Relaxed crystal structures

Na2CoGeO4 (Pc), relaxed in r2SCAN:
{"group": "Pn", "cell": {"a": 7.16, "b": 5.594, "c": 5.304, "beta": 90.07}, "sites": [["Co", "2a", 0.126, 0.815, 0], ["Ge", "2a", 0.3715, 0.3163, 0.0051], ["Na", "2a", 0.6188, 0.8221, -0.0115], ["Na", "2a", 0.8739, 0.3211, -0.0139], ["O", "2a", 0.3973, 0.2931, 0.3351], ["O", "2a", 0.169, 0.1559, 0.9178], ["O", "2a", 0.3462, 0.6208, 0.922], ["O", "2a", 0.5768, 0.2064, 0.8654]]}

Na5Co3O8 (C2/m), relaxed in r2SCAN:
{"group": "C2/m", "cell": {"a": 10.192, "b": 5.892, "c": 5.444, "beta": 108.7}, "sites": [["Na", "2a", 0, 0, 0], ["Na", "4h", 0, 0.2474, 0.5], ["Na", "4i", 0.245, 0, 0.4793], ["Co", "2b", 0, 0.5, 0], ["Co", "4e", 0.25, 0.25, 0], ["O", "4i", 0.1521, 0, 0.8043], ["O", "4i", 0.1334, 0.5, 0.8081], ["O", "8j", 0.3765, 0.2211, 0.8045]]}

Na2CoMnO4 (Imma), relaxed in r2SCAN:
{"group": "Imma", "cell": {"a": 5.986, "b": 5.918, "c": 8.822}, "sites": [["Mn", "4a", 0, 0, 0], ["Na", "4b", 0, 0, 0.5], ["Co", "4c", 0.25, 0.25, 0.25], ["Na", "4d", 0.25, 0.25, 0.75], ["O", "8h", 0, 0.0374, 0.2466], ["O", "8i", 0.2144, 0.25, 0.0232]]}

Na2CoMnO4 (P2/m), relaxed in r2SCAN:
{"group": "P2/m", "cell": {"a": 5.312, "b": 2.925, "c": 5.529, "beta": 109.28}, "sites": [["Na", "1a", 0, 0, 0], ["Na", "1e", 0.5, 0.5, 0], ["Co", "1f", 0, 0.5, 0.5], ["Mn", "1g", 0.5, 0, 0.5], ["O", "2m", 0.2544, 0, 0.6892], ["O", "2n", 0.2913, 0.5, 0.2976]]}

Na2CoTiO4 (Imma), relaxed in r2SCAN:
{"group": "Imma", "cell": {"a": 6.23, "b": 6.053, "c": 8.861}, "sites": [["Ti", "4a", 0, 0, 0], ["Na", "4b", 0, 0, 0.5], ["Co", "4c", 0.25, 0.25, 0.25], ["Na", "4d", 0.25, 0.25, 0.75], ["O", "8h", 0, 0.0224, 0.222], ["O", "8i", 0.2115, 0.25, 0.0013]]}

Na2CoCrO4 (Imma), relaxed in r2SCAN:
{"group": "Imma", "cell": {"a": 5.992, "b": 6, "c": 8.482}, "sites": [["Cr", "4a", 0, 0, 0], ["Na", "4b", 0, 0, 0.5], ["Co", "4c", 0.25, 0.25, 0.25], ["Na", "4d", 0.25, 0.25, 0.75], ["O", "8h", 0, 0.0379, 0.2351], ["O", "8i", 0.221, 0.25, 0.0186]]}

Na3CoFeO5 (C2), relaxed in r2SCAN:
{"group": "C2", "cell": {"a": 11.618, "b": 6.045, "c": 9.786, "beta": 128.05}, "sites": [["Co", "4c", 0.1512, 0.848, 0.1801], ["Fe", "4c", 0.4682, 0.1193, 0.3135], ["O", "2a", 0, 0.0206, 0], ["O", "2b", 0, 0.7628, 0.5], ["O", "4c", 0.2817, 0.0668, 0.1997], ["O", "4c", 0.0726, 0.821, 0.2985], ["O", "4c", 0.2286, 0.5937, 0.1943], ["O", "4c", 0.5297, 0.864, 0.3046], ["Na", "2a", 0, 0.4069, 0], ["Na", "2b", 0, 0.1597, 0.5], ["Na", "4c", 0.8734, 0.0891, 0.1136], ["Na", "4c", 0.2547, 0.3245, 0.3785]]}

Na2BeGeO4 (Pc), no spin, relaxed in r2SCAN:
{"group": "Pn", "cell": {"a": 7.025, "b": 5.122, "c": 5.022, "beta": 90.26}, "sites": [["Be", "2a", 0.125, 0.8047, 0], ["Ge", "2a", 0.3744, 0.3072, -0.0005], ["Na", "2a", 0.6233, 0.8093, 0.9762], ["Na", "2a", 0.8771, 0.2886, 0.9787], ["O", "2a", 0.4288, 0.2767, 0.341], ["O", "2a", 0.1732, 0.1156, 0.9286], ["O", "2a", 0.3198, 0.6364, 0.9312], ["O", "2a", 0.579, 0.2251, 0.8205]]}

Na2ZnGeO4 (Pc), no spin, relaxed in r2SCAN:
{"group": "Pn", "cell": {"a": 7.146, "b": 5.574, "c": 5.315, "beta": 89.91}, "sites": [["Zn", "2a", 0.126, 0.8136, 0], ["Ge", "2a", 0.3733, 0.3156, 0.0045], ["Na", "2a", 0.6206, 0.8206, 0.9899], ["Na", "2a", 0.8758, 0.3197, 0.9873], ["O", "2a", 0.399, 0.294, 0.3333], ["O", "2a", 0.1707, 0.1543, 0.9183], ["O", "2a", 0.3474, 0.6203, 0.9207], ["O", "2a", 0.579, 0.2059, 0.8644]]}
